Relaxed structures: Pm-3m VTc(111) on Fm-3m Cu(111)

1 cell of VTc(111) on 3 of Cu(111), with [1-10] along [1-21]; the film is strained by +2.9% and +2.9% in the plane and −2.2% along its normal. The learned potential PET-MAD placed the film on the substrate, for up to three pairs of terminations. DFT then relaxed up to 6 Å on each side of the interface, with the rest of the substrate held and the rest of the film rigid, and the same atoms of each slab alone.

The interface (18 Cu, 7 Tc and 7 V atoms), relaxed in r2SCAN+rVV10:
32
Lattice="0 4.3716 0 -3.7859 -2.1858 0 0 0 35.84" pbc="T T F"
Cu -3.785 0.724 6.6
Cu -1.261 0.724 6.6
Cu -2.523 2.909 6.6
Cu -2.524 1.452 8.627
Cu 0 1.452 8.627
Cu -1.262 3.638 8.627
Cu -2.519 0.002 10.659
Cu -3.781 2.188 10.659
Cu -1.257 2.188 10.659
Cu -1.261 0.721 12.711
Cu -2.522 2.913 12.708
Cu -0.004 2.914 12.698
Cu -2.521 1.428 14.733
Cu -0.003 1.492 14.736
Cu -1.308 -0.742 14.776
Cu -3.763 -2.155 16.627
Cu -1.303 2.119 16.825
Cu -2.561 -0.049 17.195
Tc -0.475 3.572 18.813
V -1.714 1.432 19.408
Tc -2.979 -0.763 20.25
V -0.456 3.615 21.126
Tc -1.716 1.431 21.954
V -2.978 -0.753 22.777
Tc -0.454 3.617 23.633
V -1.711 1.443 24.483
Tc -2.972 -0.743 25.343
V -0.45 3.628 26.161
Tc -1.71 1.442 27.027
V -2.969 -0.744 27.932
Tc -0.446 3.628 28.601
V -1.705 1.444 29.323

The strained slab of Pm-3m VTc(111) alone (7 Tc and 7 V atoms), relaxed in r2SCAN+rVV10:
14
Lattice="0 4.3716 0 -3.7859 -2.1858 0 0 0 24" pbc="T T F"
Tc -0.507 3.57 6.729
V -1.745 1.428 7.426
Tc -3.025 -0.789 8.138
V -0.496 3.592 8.992
Tc -1.755 1.411 9.851
V -3.015 -0.77 10.707
Tc -0.493 3.597 11.556
V -1.747 1.426 12.407
Tc -3.008 -0.76 13.267
V -0.486 3.611 14.085
Tc -1.746 1.425 14.951
V -3.006 -0.761 15.856
Tc -0.482 3.612 16.525
V -1.741 1.428 17.247

The interface (18 Cu, 7 Tc and 7 V atoms), relaxed in r2SCAN+rVV10:
32
Lattice="0 4.3716 0 -3.7859 -2.1858 0 0 0 35.84" pbc="T T F"
Cu -3.785 0.724 6.66
Cu -1.261 0.724 6.66
Cu -2.523 2.909 6.66
Cu -2.524 1.452 8.688
Cu 0 1.452 8.688
Cu -1.262 3.638 8.688
Cu -2.519 0.002 10.72
Cu -3.781 2.188 10.72
Cu -1.257 2.188 10.72
Cu -3.765 0.732 12.767
Cu -1.252 0.732 12.77
Cu -2.512 2.91 12.769
Cu -3.771 -0.724 14.793
Cu -1.24 3.645 14.794
Cu -2.499 1.466 14.862
Cu -2.497 -0.069 16.859
Cu -0.038 0.046 16.873
Cu -1.171 2.239 16.897
V -2.516 1.421 18.784
Tc -3.769 -0.758 19.317
V -1.255 3.593 20.106
Tc -2.505 1.43 21.074
V -3.765 -0.752 21.896
Tc -1.236 3.624 22.709
V -2.495 1.44 23.558
Tc -3.748 -0.73 24.41
V -1.225 3.642 25.275
Tc -2.486 1.456 26.098
V -3.748 -0.728 26.988
Tc -1.223 3.641 27.816
V -2.485 1.453 28.541
Tc -3.749 -0.737 29.247

The strained slab of Pm-3m VTc(111) alone (7 Tc and 7 V atoms), relaxed in r2SCAN+rVV10:
14
Lattice="0 4.3716 0 -3.7859 -2.1858 0 0 0 24" pbc="T T F"
V -2.474 1.411 6.726
Tc -3.741 -0.785 7.428
V -1.223 3.578 8.114
Tc -2.476 1.407 9.03
V -3.735 -0.773 9.867
Tc -1.208 3.604 10.704
V -2.467 1.424 11.564
Tc -3.722 -0.751 12.411
V -1.199 3.62 13.276
Tc -2.46 1.434 14.099
V -3.722 -0.75 14.989
Tc -1.197 3.619 15.817
V -2.459 1.432 16.542
Tc -3.723 -0.758 17.247
